Relaxed structures: Fm-3m ZrB12(111) on P-3c1 Mg4Ta2O9(0001)

1 cell of ZrB12(111) on 1 of Mg4Ta2O9(0001), with [1-10] along [11-20]; the film is strained by −1.7% and −1.7% in the plane and +0.3% along its normal. The learned potential PET-MAD placed the film on the substrate, for up to three pairs of terminations. DFT then relaxed up to 6 Å on each side of the interface, with the rest of the substrate held and the rest of the film rigid, and the same atoms of each slab alone.

The interface (36 B, 12 Mg, 27 O, 6 Ta and 3 Zr atoms), relaxed in r2SCAN+rVV10:
84
Lattice="5.1353 0 0 -2.5676 4.4473 0 0 0 48" pbc="T T F"
Mg 0 2.961 7.389
O 1.677 0.121 7.776
O 4.188 1.387 7.773
O 1.836 2.927 7.776
Ta 2.567 4.443 8.606
Mg 2.567 1.479 9.138
O 0.747 1.298 10.092
O 3.316 3.148 10.094
O 1.068 4.444 10.092
Mg -0.001 2.964 10.961
Ta 0 0 11.587
O -0.748 1.55 12.406
O 1.6 3.025 12.406
O -0.851 4.32 12.406
Mg 2.568 1.482 13.36
Mg 0 2.965 13.811
O 3.419 0.127 14.764
O 0.968 1.423 14.764
O 3.316 2.897 14.764
Ta 0 0 15.574
Mg 2.568 1.482 16.242
O 1.486 0 17.075
O -0.743 1.287 17.075
O 1.825 3.161 17.075
Mg 0 2.965 17.908
Ta 0 0 18.576
O 0.748 1.55 19.386
O -1.6 3.025 19.386
O 0.851 4.32 19.386
Mg 2.568 1.482 20.34
Mg 0 2.965 20.791
O 1.716 0.127 21.744
O 4.167 1.423 21.744
O 1.819 2.897 21.744
Ta 2.564 4.442 22.552
Mg 2.563 1.487 23.223
O 1.03 4.413 23.999
O 0.757 1.247 24.092
O -1.831 3.191 24.077
Mg -0.03 2.907 24.896
Ta 5.02 0.02 25.557
O 4.143 1.54 26.146
O 1.488 3.031 26.21
O -1.212 4.389 26.895
Mg 2.504 1.664 27.182
B -1.468 3.922 28.344
B -0.59 2.486 28.867
B 2.039 3.891 28.992
B 1.116 2.468 29.087
B 1.949 1.054 29.309
B 3.659 1.055 29.301
B 0.948 0.072 30.328
B 0.044 1.692 30.351
B 4.4 0.132 30.54
Zr 2.68 2.167 31.359
B 0.088 2.572 31.839
B -0.797 4.077 31.814
B 0.955 4.099 31.884
B 1.785 0.66 33.32
B 3.525 0.663 33.316
B -0.776 2.092 33.317
B 0.963 2.096 33.318
B -1.647 3.597 33.318
B 1.832 3.604 33.318
B 2.656 0.163 34.768
B -0.78 3.092 34.766
B 0.969 3.101 34.768
Zr 0.092 0.636 35.456
B 2.658 1.109 36.142
B 1.786 2.626 36.142
B 3.536 2.622 36.141
B 1.79 0.613 37.592
B 3.525 0.614 37.594
B -0.738 2.122 37.593
B 0.919 2.122 37.592
B -1.607 3.625 37.59
B 1.785 3.625 37.593
B 1.8 1.624 39.047
B 3.518 1.628 39.049
B 2.658 3.114 39.048
Zr 0.088 3.606 39.529
B 0.895 1.105 40.331
B 4.429 1.103 40.324
B 2.663 4.165 40.324

The strained slab of Fm-3m ZrB12(111) alone (36 B and 3 Zr atoms), relaxed in r2SCAN+rVV10:
39
Lattice="5.1353 0 0 -2.5676 4.4473 0 0 0 25.6" pbc="T T F"
B 1.172 2.155 7.044
B 2.039 3.619 7.037
B 3.756 0.633 7.369
B 2.076 0.764 7.377
B -0.493 2.104 7.404
B -1.464 3.523 7.378
B 0.724 1.498 8.63
B 2.344 4.391 8.627
B -1.056 4.408 8.798
Zr 3.172 1.982 9.497
B 0.694 2.421 10.088
B -0.206 3.927 10.138
B 1.548 3.947 10.087
B 2.358 0.498 11.565
B 4.098 0.501 11.56
B -0.203 1.931 11.561
B 1.536 1.934 11.563
B -1.075 3.436 11.563
B 2.405 3.442 11.562
B 3.229 0.002 13.013
B -0.207 2.931 13.011
B 1.542 2.939 13.013
Zr 0.665 0.474 13.701
B 3.231 0.947 14.387
B -1.027 2.461 14.385
B 2.359 2.465 14.387
B 2.362 0.452 15.837
B 4.098 0.453 15.839
B -0.165 1.961 15.838
B 1.492 1.96 15.837
B -1.034 3.464 15.835
B 2.358 3.464 15.838
B 2.373 1.462 17.291
B 4.091 1.466 17.294
B 3.231 2.953 17.293
Zr 0.661 3.445 17.773
B -0.133 0.942 18.569
B 1.468 0.943 18.575
B -1.899 4.004 18.569

The interface (36 B, 12 Mg, 27 O, 6 Ta and 3 Zr atoms), relaxed in r2SCAN+rVV10:
84
Lattice="5.1353 0 0 -2.5676 4.4473 0 0 0 48" pbc="T T F"
Mg 0 2.961 7.242
O 1.677 0.121 7.63
O 4.188 1.387 7.627
O 1.836 2.927 7.63
Ta 2.567 4.443 8.46
Mg 2.567 1.479 8.991
O 0.747 1.298 9.946
O 3.316 3.148 9.948
O 1.068 4.444 9.946
Mg -0.001 2.964 10.814
Ta 0 0 11.44
O -0.748 1.55 12.26
O 1.6 3.025 12.26
O -0.851 4.32 12.26
Mg 2.568 1.482 13.213
Mg 0 2.965 13.664
O 3.419 0.127 14.617
O 0.968 1.423 14.617
O 3.316 2.897 14.617
Ta 0 0 15.427
Mg 2.568 1.482 16.096
O 1.486 0 16.929
O -0.743 1.287 16.929
O 1.825 3.161 16.929
Mg 0 2.965 17.761
Ta 0 0 18.43
O 0.748 1.55 19.24
O -1.6 3.025 19.24
O 0.851 4.32 19.24
Mg 2.568 1.482 20.193
Mg 0 2.965 20.644
O 1.716 0.127 21.597
O 4.167 1.423 21.597
O 1.819 2.897 21.597
Ta 0 0 22.412
Mg 2.57 1.483 23.052
O 3.639 0.001 23.917
O 0.751 1.302 23.916
O -1.812 3.149 23.918
Mg 0.007 2.967 24.891
Ta 0.009 0.002 25.395
O -0.717 1.51 26.248
O 1.626 3.066 26.241
O -0.888 4.324 26.244
Mg 2.574 1.488 26.677
B 2.492 1.077 29.228
B 3.32 2.439 29.239
B 1.72 2.472 29.214
Zr -0.076 0.521 29.941
B 2.498 0.03 30.496
B -0.901 2.978 30.49
B 0.808 3.002 30.476
B 1.638 0.547 31.947
B 3.38 0.545 31.937
B -0.93 1.973 31.945
B 0.804 1.982 31.929
B -1.795 3.488 31.936
B 1.684 3.49 31.929
B -0.066 2.474 33.391
B -0.943 3.994 33.398
B 0.815 3.991 33.39
Zr 2.505 2.004 34.083
B 0.812 0.018 34.774
B 4.199 0.017 34.773
B -0.063 1.531 34.772
B 1.677 0.524 36.223
B 3.331 0.517 36.225
B -0.936 2.026 36.22
B 0.805 2.03 36.222
B -1.757 3.463 36.221
B 1.639 3.461 36.223
B 2.505 3.976 37.647
B 0.821 1.038 37.699
B 4.207 1.047 37.682
Zr -0.081 3.456 38.26
B 2.504 3.001 38.988
B 1.615 1.53 39.134
B 3.422 1.559 39.099
B 3.245 0.265 40.382
B 1.483 3.175 40.355
B 1.569 0.245 40.513
B -1.76 3.186 40.488
B 0.698 1.723 40.717
B 4.141 1.696 40.759

The strained slab of Fm-3m ZrB12(111) alone (36 B and 3 Zr atoms), relaxed in r2SCAN+rVV10:
39
Lattice="5.1353 0 0 -2.5676 4.4473 0 0 0 25.6" pbc="T T F"
B 2.533 1.068 7.013
B 1.727 2.451 7.028
B 3.33 2.454 7.021
Zr -0.058 0.507 7.784
B 2.526 0.022 8.294
B -0.902 2.983 8.3
B 0.818 2.979 8.298
B 3.399 0.535 9.745
B 1.656 0.531 9.757
B -0.911 1.966 9.752
B 0.823 1.967 9.753
B -1.784 3.473 9.762
B 1.695 3.476 9.755
B -0.052 2.467 11.206
B -0.93 3.985 11.214
B 0.825 3.989 11.206
Zr 2.517 1.998 11.899
B 0.824 0.011 12.59
B 4.21 0.011 12.589
B -0.051 1.525 12.588
B 1.688 0.517 14.039
B 3.343 0.511 14.041
B -0.925 2.02 14.036
B 0.817 2.024 14.038
B -1.746 3.457 14.037
B 1.65 3.454 14.039
B 0.833 1.032 15.514
B 4.219 1.041 15.498
B 2.516 3.97 15.463
Zr -0.069 3.45 16.076
B 2.516 2.995 16.804
B 3.433 1.552 16.915
B 1.627 1.523 16.95
B 3.257 0.259 18.198
B 1.494 3.169 18.171
B 1.58 0.238 18.328
B -1.749 3.179 18.304
B 0.71 1.717 18.533
B 4.153 1.689 18.575
